Relaxed structures: Pm-3m TbZn(110) on Pm-3m NdZn(110)

1 cell of TbZn(110) on 1 of NdZn(110), with [001] along [001]; the film is strained by +3.0% and +3.0% in the plane and −2.1% along its normal. The learned potential PET-MAD placed the film on the substrate, for up to three pairs of terminations. DFT then relaxed up to 6 Å on each side of the interface, with the rest of the substrate held and the rest of the film rigid, and the same atoms of each slab alone.

The interface (5 Nd, 5 Tb and 10 Zn atoms), relaxed in r2SCAN+rVV10:
20
Lattice="3.6519 0 0 0 5.1646 0 0 0 38.4" pbc="T T F"
Nd 0.001 5.149 7.654
Zn 1.83 2.565 7.937
Zn 1.833 0.005 10.2
Nd 3.651 2.583 10.497
Nd 0 0 13.078
Zn 1.826 2.582 13.078
Zn 1.825 0.022 15.657
Nd 3.65 2.599 15.72
Nd 3.65 0.015 18.267
Zn 1.823 2.594 18.329
Zn 1.822 0.032 20.837
Tb 3.647 2.61 20.809
Tb 3.648 0.028 23.275
Zn 1.821 2.607 23.261
Zn 1.821 0.032 25.727
Tb 3.647 2.614 25.727
Tb 3.65 0.03 28.171
Zn 1.822 2.613 28.206
Zn 1.819 0.027 30.575
Tb 3.643 2.61 30.584

The strained slab of Pm-3m TbZn(110) alone (5 Tb and 5 Zn atoms), relaxed in r2SCAN+rVV10:
10
Lattice="3.6519 0 0 0 5.1646 0 0 0 23.04" pbc="T T F"
Zn 1.818 0.033 6.722
Tb 3.644 2.615 6.728
Tb 3.643 0.033 9.094
Zn 1.818 2.616 9.055
Zn 1.818 0.034 11.52
Tb 3.644 2.617 11.52
Tb 3.647 0.032 13.964
Zn 1.819 2.615 14
Zn 1.816 0.029 16.368
Tb 3.64 2.612 16.377
